Relaxed point defects in Sc4In3Al (Im-3m)

Each is one defect in a periodic cell, named by the atoms that it adds and removes. Nearby atoms may have rearranged, and its site needn't be the most stable one. Unless it was free, the lattice is the bulk crystal's, which may come from another functional.

One In vacancy (Al6In17Sc24), relaxed in r2SCAN:
47
Lattice="-7.0181 -7.0181 0 0 7.0181 7.0181 0 21.0543 0" pbc="T T T"
Al 0 0 0
In -3.509 7.018 0
In -3.49 10.508 0.013
In 0 10.527 0
In -3.504 14.097 0.005
Al -0.036 14.072 0.012
In -0.061 17.54 0.005
Sc -5.189 -1.83 1.717
Sc -5.272 1.733 1.75
Sc -1.767 1.767 1.727
Sc -5.276 5.276 1.748
Sc -1.733 5.272 1.75
Sc -5.196 15.864 1.709
Sc -1.828 15.864 1.716
Sc -1.828 19.233 1.709
Sc -1.73 8.748 1.769
Sc -5.267 8.773 1.761
Sc -5.271 12.289 1.752
Sc -1.755 12.286 1.761
In -3.509 0 3.509
In -6.995 3.508 3.523
Al -3.513 3.513 3.516
In 0 3.509 3.509
In -3.508 6.995 3.523
Al -3.509 10.527 3.509
In 0 14.036 3.509
In -3.51 14.059 3.496
Al -3.505 17.541 3.502
In -0.023 17.546 3.496
In -0.037 21.091 3.46
In -6.981 -0.037 3.558
Sc -5.288 12.306 5.249
Sc -5.19 1.821 5.309
Sc -5.19 5.19 5.303
Sc -1.821 5.19 5.309
Sc -5.262 8.768 5.257
Sc -1.747 8.765 5.266
Sc -1.75 12.28 5.257
Sc -5.285 15.782 5.268
Sc -1.742 15.778 5.27
Sc -5.251 19.287 5.291
Sc -1.745 19.321 5.268
Sc -1.829 22.884 5.301
In -6.957 3.514 7.013
Al -6.982 6.982 7.006
In -3.514 6.957 7.013
In -3.528 10.546 7.005
